Relaxed surfaces of ScGaTe3 (Cmc21)

Miller indices refer to the conventional cell with roughly a = 4.0 Å, b = 21.4 Å, c = 6.7 Å. A slab's termination, or an adsorbate's site, needn't be the most stable one. Unless it was free, the lattice is the bulk crystal's, which may come from another functional.

A (010) slab (2 Ga, 2 Sc and 6 Te atoms), relaxed in r2SCAN+rVV10:
10
Lattice="4.1378 0 0 0 6.87 0 0 0 23.2315" pbc="T T F"
Te 0 5.208 7.463
Te 2.069 1.944 8.411
Ga 2.069 6.258 8.742
Sc 0 3.398 9.78
Te 2.069 5.046 11.101
Te 0 1.611 12.13
Sc 2.069 6.833 13.452
Ga 0 2.823 14.49
Te 0 5.379 14.821
Te 2.069 1.773 15.768
